Relaxed structures: Fd-3m Gd2Ti2O7(110) on F-43m GaAs(110)

1 cell of Gd2Ti2O7(110) on 3 of GaAs(110), with [1-10] along [1-1-2]; the film is strained by −3.4% and −3.4% in the plane and +2.9% along its normal. The learned potential PET-MAD placed the film on the substrate, for up to three pairs of terminations. DFT then relaxed up to 6 Å on each side of the interface, with the rest of the substrate held and the rest of the film rigid, and the same atoms of each slab alone.

The strained slab of Fd-3m Gd2Ti2O7(110) alone (24 Gd, 84 O and 24 Ti atoms), relaxed in r2SCAN+rVV10:
132
Lattice="3.9949 5.6497 0 -7.9899 5.6497 0 0 0 35.84" pbc="T T F"
O -3.871 5.433 6.646
O -2.104 7.931 6.647
Gd -3.756 2.988 6.916
Ti -2.171 6.104 7.048
O -1.74 4.14 7.258
O -0.175 6.353 7.258
O -2.118 1.83 8.239
O 0.649 4.111 8.648
O -7.206 5.428 8.647
Gd -4.952 5.95 8.631
O -4.967 8.082 8.605
Gd -2.952 8.779 8.631
O -4.724 3.672 8.678
Ti -1.032 3.288 8.762
Ti 0.865 5.97 8.762
O -2.618 6.421 8.777
O -0.168 2.201 10.187
O -1.912 4.057 10.173
O 2.176 5.517 10.187
O -0.154 6.543 10.173
Ti 0.06 0.289 10.282
Gd 2.004 3.153 10.371
Gd -4.147 3.265 10.732
Ti -2.038 6.011 10.686
O -3.829 5.568 10.918
O -6.172 6.415 10.892
O -2.217 7.847 10.917
O -3.798 9.772 10.89
O 1.082 3.804 12.333
O -0.621 0.771 12.417
O -3.035 2.478 12.41
Gd -0.943 3.062 12.359
O -5.383 4.139 12.42
O -1.347 5.523 12.357
Ti -5.082 6.042 12.411
Gd 1.107 5.96 12.359
O -4.654 7.86 12.402
Ti -3.082 8.869 12.411
O -3.853 5.548 13.894
O -6.187 6.453 13.898
O -2.214 7.877 13.896
O -3.834 9.776 13.894
Ti -0.026 0.349 14.236
Gd -4.024 3.178 14.234
Gd 1.969 3.176 14.236
Ti -2.026 6.002 14.232
O -0.217 2.224 14.577
O -1.836 4.127 14.575
O 2.14 5.549 14.576
O -0.196 6.456 14.574
O -2.679 2.228 16.079
Ti -1.028 3.177 16.076
O -4.979 3.854 16.079
O 0.622 4.128 16.076
O -7.378 5.539 16.077
Gd -5.021 6.001 16.078
Ti 0.971 6.003 16.077
O -2.663 6.461 16.078
O -5.064 8.15 16.078
Gd -3.024 8.824 16.078
O -0.217 2.227 17.581
O -1.837 4.127 17.579
O 2.14 5.548 17.579
O -0.195 6.453 17.583
Ti -0.028 0.352 17.918
Gd -4.023 3.176 17.921
Gd 1.968 3.178 17.919
Ti -2.023 5.999 17.921
O -3.852 5.549 18.261
O -6.189 6.456 18.259
O -2.214 7.874 18.262
O -3.833 9.777 18.26
O -0.666 0.811 19.763
O -3.066 2.5 19.763
Gd -1.027 3.175 19.763
O 1.013 3.854 19.764
O -5.37 4.128 19.761
O -1.385 5.539 19.763
Ti -5.022 6.003 19.762
Gd 0.972 6.001 19.764
O -4.676 7.878 19.764
Ti -3.025 8.827 19.762
O -3.853 5.548 21.265
O -6.187 6.453 21.268
O -2.214 7.877 21.267
O -3.834 9.776 21.265
Ti -0.026 0.349 21.607
Gd -4.024 3.178 21.605
Gd 1.969 3.176 21.606
Ti -2.026 6.002 21.603
O -0.217 2.224 21.947
O -1.836 4.127 21.945
O 2.14 5.549 21.947
O -0.196 6.456 21.945
O -2.663 2.216 23.432
Ti -1.085 3.22 23.423
O 0.624 4.129 23.402
Ti 0.909 6.042 23.423
O -2.636 6.435 23.414
O -5.019 8.117 23.399
O -4.929 3.816 23.48
O -7.312 5.503 23.469
Gd -4.879 5.962 23.453
Gd -2.941 8.706 23.454
O -0.197 2.189 24.885
O -1.788 4.122 24.944
O 2.179 5.551 24.885
O -0.174 6.401 24.942
Ti -0.033 0.356 25.123
Gd 1.853 3.259 25.06
Gd -4.006 3.167 25.444
O -3.81 5.503 25.636
Ti -1.942 5.941 25.562
O -6.131 6.555 25.638
O -2.145 7.851 25.639
O -3.915 9.687 25.636
O -0.637 0.783 27.014
O -2.949 2.417 27.132
Gd -0.964 3.136 27.13
O 1.233 3.697 27.064
Ti -5.134 5.978 27.06
Gd 1.031 5.957 27.128
Ti -3.035 8.941 27.058
O -5.347 4.116 27.189
O -1.202 5.421 27.178
O -4.111 7.479 27.574
O -6.19 6.38 28.553
O -3.766 9.804 28.55
Ti -0.203 0.479 28.74
Gd -5.804 8.68 28.814
O -0.119 2.317 29.121
O 2.086 5.433 29.118
